Relaxed structures: R-3m B6O(0001) on Fd-3m Si(100)

3 cells of B6O(0001) on 5 of Si(100), with [11-20] along [001]; the film is strained by +1.1% and −2.7% in the plane and +0.4% along its normal. The learned potential PET-MAD placed the film on the substrate, for up to three pairs of terminations. DFT then relaxed up to 6 Å on each side of the interface, with the rest of the substrate held and the rest of the film rigid, and the same atoms of each slab alone.

The interface (144 B, 10 H, 24 O and 85 Si atoms), relaxed in r2SCAN+rVV10:
263
Lattice="3.8403 3.8403 0 -11.5209 7.6806 0 0 0 53.76" pbc="T T F"
H -1.918 1.659 7.18
H -5.758 5.5 7.18
H -1.917 5.5 7.18
H -9.598 9.34 7.18
H -5.758 9.34 7.18
H -1.926 3.691 8.33
H 1.915 3.691 8.33
H -9.606 7.531 8.33
H -5.766 7.531 8.33
H -1.926 7.531 8.33
Si -1.92 2.223 8.554
Si 1.92 2.223 8.554
Si -5.761 6.063 8.554
Si -1.92 6.063 8.554
Si -5.761 9.904 8.554
Si -0.001 1.895 9.845
Si -7.682 5.736 9.845
Si -3.842 5.736 9.845
Si -0.001 5.736 9.845
Si -7.682 9.576 9.845
Si -3.84 3.818 11.201
Si 0 3.818 11.201
Si -7.68 7.658 11.201
Si -3.84 7.658 11.201
Si -7.68 11.498 11.201
Si -5.761 3.842 12.557
Si -1.921 3.842 12.557
Si 1.92 3.842 12.557
Si -9.601 7.683 12.557
Si -5.761 7.683 12.557
Si -1.92 1.92 13.912
Si 1.92 1.92 13.912
Si -5.76 5.76 13.912
Si -1.92 5.76 13.912
Si -5.76 9.601 13.912
Si 0 1.92 15.27
Si -7.681 5.76 15.27
Si -3.84 5.76 15.27
Si 0 5.76 15.27
Si -7.681 9.601 15.27
Si 0 0 16.627
Si -3.84 3.84 16.627
Si 0 3.84 16.627
Si -7.681 7.681 16.627
Si -3.84 7.681 16.627
Si -5.76 3.84 17.985
Si -1.92 3.84 17.985
Si 1.92 3.84 17.985
Si -9.601 7.681 17.985
Si -5.76 7.681 17.985
Si -1.92 1.92 19.343
Si 1.92 1.92 19.343
Si -5.76 5.76 19.343
Si -1.92 5.76 19.343
Si -5.76 9.601 19.343
Si 0 1.92 20.701
Si -7.681 5.76 20.701
Si -3.84 5.76 20.701
Si 0 5.76 20.701
Si -7.681 9.601 20.701
Si 0 0 22.058
Si -3.84 3.84 22.058
Si 0 3.84 22.058
Si -7.681 7.681 22.058
Si -3.84 7.681 22.058
Si -5.76 3.84 23.416
Si -1.92 3.84 23.416
Si 1.92 3.84 23.416
Si -9.601 7.681 23.416
Si -5.76 7.681 23.416
Si -1.92 1.92 24.774
Si 1.92 1.92 24.774
Si -5.76 5.76 24.774
Si -1.92 5.76 24.774
Si -5.76 9.601 24.774
Si 0.002 1.946 25.973
Si -0.033 5.734 26.13
Si -7.631 5.779 26.227
Si -3.856 5.79 26.177
Si -7.667 9.526 26.183
Si -0.062 0.09 27.269
Si -0.06 3.732 27.403
Si -3.897 3.816 27.479
Si -3.821 7.7 27.633
Si -7.496 7.662 27.74
Si 1.89 3.941 28.646
Si -9.687 7.865 28.599
Si -1.973 3.536 28.748
Si -1.896 7.582 28.951
Si -5.462 7.737 29.368
Si -9.049 9.706 29.816
Si -1.435 5.448 29.93
Si 0.838 5.658 30.301
Si -5.604 5.669 30.355
Si -6.916 10.784 30.421
B -4.828 8.646 31.502
B -7.325 5.982 31.571
B -9.142 6.486 31.634
B 1.784 2.417 31.657
B -3.405 3.48 31.678
B 1.355 4.154 31.698
B -2.27 4.848 31.664
B -4.03 5.184 31.662
B 3.078 3.623 31.774
O -0.965 2.455 32.513
O -2.348 7.457 32.488
O -7.462 8.768 32.496
B -7.901 7.347 32.628
B 0.438 2.903 32.665
B -2.029 3.441 32.726
B -4.771 4.027 32.73
B -2.819 6.081 32.725
B -3.404 8.456 32.656
B -6.055 9.168 32.701
B -1.372 1.057 32.803
B -8.413 9.851 32.783
B 1.541 1.733 33.337
B -6.798 6.195 33.299
B -9.436 6.924 33.348
B -4.957 8.017 33.31
B -3.61 2.959 33.383
B 0.854 4.436 33.393
B -1.635 4.993 33.369
B -4.367 5.616 33.375
B 3.563 3.743 33.458
O -0.218 5.414 33.629
O -5.403 6.631 33.577
O -10.395 8.008 33.637
B 0.974 3.008 34.42
B -2.469 3.82 34.428
B -4.185 4.236 34.439
B -2.945 5.514 34.433
B -8.046 6.765 34.389
B -3.783 8.887 34.378
B -5.472 9.344 34.402
B 2.239 4.267 34.473
B -8.841 10.244 34.451
B -0.044 2.659 35.747
B -7.717 7.773 35.738
B -3.047 8.21 35.744
B -6.455 9.041 35.747
B -1.307 1.402 35.781
B -1.755 3.103 35.764
B -5.177 3.922 35.759
B -2.603 6.506 35.758
B -8.161 9.488 35.77
O -0.168 5.341 36.575
O -5.289 6.621 36.575
O -10.409 7.901 36.575
B 0.09 1.248 36.813
B -2.608 1.936 36.81
B -0.603 3.94 36.811
B -5.724 5.221 36.811
B -1.19 6.369 36.813
B -3.888 7.056 36.81
B -6.311 7.649 36.813
B -9.008 8.336 36.81
B -7.004 10.341 36.811
B 0.523 2.82 37.465
B -2.175 3.508 37.46
B -4.597 4.1 37.465
B 2.354 4.656 37.467
B -2.766 5.936 37.467
B -7.887 7.216 37.467
B -3.455 8.629 37.46
B -5.878 9.22 37.465
B -8.576 9.909 37.46
O 1.921 3.255 37.699
O -3.199 4.535 37.699
O -8.319 5.815 37.699
B -0.33 1.664 38.517
B -2.037 2.108 38.523
B -0.769 3.373 38.523
B -5.89 4.653 38.523
B -1.61 6.785 38.517
B -3.317 7.228 38.523
B -6.731 8.065 38.517
B -8.438 8.508 38.523
B -7.17 9.773 38.523
B 0.377 0.956 39.86
B -0.46 4.371 39.854
B 0.805 5.637 39.854
B -5.58 5.651 39.854
B -0.904 6.077 39.86
B -4.316 6.917 39.854
B -6.024 7.357 39.86
B -9.436 8.197 39.854
B -6.86 10.771 39.854
O 1.965 3.208 40.677
O -3.155 4.488 40.677
O -8.276 5.768 40.677
B 1.53 1.807 40.913
B -3.59 3.087 40.913
B 3.366 3.642 40.912
B 0.943 4.235 40.915
B -1.755 4.923 40.912
B -4.177 5.516 40.915
B -6.875 6.203 40.912
B -9.297 6.796 40.915
B -4.87 8.207 40.913
B -0.042 1.375 41.562
B -2.464 1.966 41.567
B -0.633 3.802 41.569
B -5.753 5.083 41.569
B -1.322 6.495 41.562
B -3.744 7.087 41.567
B -6.442 7.775 41.562
B -8.864 8.367 41.567
B -7.033 10.203 41.569
O -1.066 2.401 41.802
O -2.346 7.522 41.802
O -7.466 8.802 41.802
B -3.756 2.519 42.626
B 0.523 4.651 42.619
B -1.184 5.095 42.626
B -4.597 5.931 42.619
B -6.304 6.375 42.626
B -9.717 7.212 42.619
B -5.036 7.64 42.626
B -11.425 7.655 42.626
B -10.157 8.92 42.626
B 1.687 2.239 43.936
B -3.433 3.519 43.936
B 2.937 3.491 43.938
B 1.245 3.932 43.941
B -2.183 4.771 43.938
B -3.875 5.213 43.941
B -7.304 6.051 43.938
B -8.996 6.493 43.941
B -4.713 8.64 43.936
O -1.007 2.345 44.666
O -2.287 7.465 44.666
O -7.407 8.745 44.666
B -1.44 0.966 44.974
B 0.374 2.778 44.972
B -2.015 3.352 44.968
B -4.746 4.058 44.972
B -2.72 6.086 44.974
B -7.84 7.366 44.974
B -3.295 8.473 44.968
B -6.026 9.178 44.972
B -8.415 9.753 44.968
B 1.511 1.636 45.637
B -3.61 2.917 45.637
B 3.542 3.666 45.639
B 0.81 4.368 45.621
B -1.578 4.946 45.639
B -4.311 5.648 45.621
B -6.698 6.226 45.639
B -9.431 6.928 45.621
B -4.89 8.037 45.637
O -0.199 5.377 45.849
O -5.32 6.657 45.849
O -10.44 7.938 45.849
B 1.046 2.978 46.594
B -2.499 3.833 46.585
B 2.199 4.129 46.593
B -4.075 4.258 46.594
B -7.619 5.113 46.585
B -2.921 5.41 46.593
B -8.041 6.69 46.593
B -5.355 9.379 46.594
B -8.899 10.234 46.585

The strained slab of R-3m B6O(0001) alone (144 B and 24 O atoms), relaxed in r2SCAN+rVV10:
168
Lattice="3.8403 3.8403 0 -11.5209 7.6806 0 0 0 28" pbc="T T F"
B 1.246 3.923 6.547
B -3.874 5.204 6.547
B -8.994 6.484 6.547
B 1.69 2.316 6.553
B 2.861 3.481 6.551
B -3.43 3.596 6.553
B -2.26 4.761 6.55
B -7.38 6.041 6.551
B -4.71 8.716 6.553
O -1.03 2.36 7.301
O -2.31 7.481 7.301
O -7.43 8.761 7.302
B 0.361 2.799 7.52
B -2.046 3.377 7.532
B -4.76 4.079 7.52
B 2.372 4.809 7.518
B -2.748 6.09 7.518
B -7.868 7.37 7.518
B -3.326 8.497 7.532
B -6.04 9.199 7.52
B -8.446 9.777 7.533
B 1.494 1.659 8.177
B -3.627 2.939 8.177
B 3.511 3.676 8.177
B 0.792 4.378 8.181
B -1.609 4.956 8.177
B -4.328 5.658 8.181
B -6.729 6.237 8.177
B -9.448 6.938 8.181
B -4.907 8.059 8.177
O -0.222 5.393 8.454
O -5.343 6.673 8.454
O -10.463 7.953 8.454
B 0.949 2.965 9.236
B -2.47 3.8 9.232
B -4.172 4.245 9.236
B 2.205 4.221 9.235
B -7.591 5.08 9.232
B -2.915 5.501 9.235
B -8.035 6.781 9.235
B -5.452 9.366 9.236
B -8.871 10.201 9.232
B -1.31 1.378 10.565
B -0.049 2.64 10.565
B -1.757 3.084 10.573
B -5.169 3.92 10.565
B -2.59 6.498 10.565
B -7.711 7.778 10.565
B -3.037 8.205 10.573
B -6.449 9.04 10.565
B -8.157 9.485 10.573
O -0.165 5.332 11.386
O -5.285 6.612 11.386
O -10.405 7.892 11.386
B 0.094 1.239 11.624
B -2.604 1.926 11.621
B -0.6 3.931 11.622
B -5.72 5.211 11.622
B -1.186 6.359 11.624
B -3.884 7.046 11.621
B -6.307 7.639 11.624
B -9.005 8.326 11.621
B -7 10.331 11.622
B 0.527 2.81 12.276
B -2.171 3.499 12.271
B -4.594 4.09 12.276
B 2.358 4.646 12.278
B -2.763 5.926 12.278
B -7.883 7.206 12.278
B -3.452 8.619 12.271
B -5.874 9.211 12.276
B -8.572 9.899 12.271
O 1.925 3.245 12.511
O -3.195 4.525 12.511
O -8.316 5.805 12.511
B -0.326 1.655 13.328
B -2.034 2.098 13.334
B -0.766 3.363 13.334
B -5.886 4.643 13.334
B -1.606 6.775 13.328
B -3.314 7.218 13.334
B -6.727 8.055 13.328
B -8.434 8.498 13.334
B -7.166 9.763 13.334
B 0.38 0.947 14.671
B -0.456 4.361 14.665
B -5.576 5.641 14.665
B 0.809 5.627 14.665
B -0.9 6.067 14.671
B -4.312 6.907 14.665
B -6.02 7.347 14.671
B -9.432 8.188 14.665
B -6.857 10.761 14.665
O 1.969 3.198 15.488
O -3.152 4.478 15.488
O -8.272 5.758 15.488
B 1.534 1.797 15.724
B -3.587 3.077 15.724
B 3.37 3.633 15.723
B 0.947 4.226 15.726
B -1.751 4.913 15.723
B -4.173 5.506 15.726
B -6.871 6.193 15.723
B -9.294 6.786 15.726
B -4.867 8.198 15.724
B -0.038 1.365 16.373
B -2.46 1.957 16.378
B -0.629 3.793 16.381
B -5.749 5.073 16.381
B -1.318 6.485 16.373
B -3.74 7.077 16.378
B -6.438 7.766 16.373
B -8.861 8.357 16.378
B -7.03 10.193 16.381
O -1.062 2.392 16.613
O -2.342 7.512 16.613
O -7.462 8.792 16.613
B -3.753 2.51 17.437
B 0.527 4.642 17.43
B -1.18 5.085 17.437
B -4.593 5.922 17.43
B -6.301 6.365 17.437
B -9.714 7.202 17.43
B -11.421 7.645 17.437
B -5.033 7.63 17.437
B -10.153 8.91 17.437
B 1.691 2.23 18.747
B -3.429 3.51 18.747
B 2.941 3.481 18.749
B -2.18 4.761 18.749
B -7.3 6.042 18.749
B -4.709 8.63 18.747
B 1.249 3.923 18.753
B -3.872 5.203 18.753
B -8.992 6.483 18.753
O -1.003 2.335 19.477
O -2.283 7.455 19.477
O -7.403 8.736 19.477
B 0.378 2.768 19.783
B -2.011 3.342 19.779
B -4.742 4.048 19.783
B 2.404 4.796 19.785
B -2.716 6.076 19.785
B -7.837 7.356 19.785
B -3.291 8.463 19.779
B -6.022 9.169 19.783
B -8.412 9.743 19.779
B 1.514 1.627 20.448
B -3.606 2.907 20.448
B 3.546 3.656 20.45
B 0.813 4.359 20.432
B -1.574 4.936 20.45
B -4.307 5.639 20.432
B -6.695 6.217 20.45
B -9.428 6.919 20.432
B -4.886 8.027 20.448
O -0.195 5.368 20.66
O -5.316 6.648 20.66
O -10.436 7.928 20.66
B 1.049 2.969 21.405
B -2.495 3.824 21.396
B 2.203 4.12 21.404
B -4.071 4.249 21.405
B -7.615 5.104 21.396
B -2.917 5.4 21.404
B -8.038 6.68 21.404
B -5.351 9.369 21.405
B -8.896 10.224 21.396
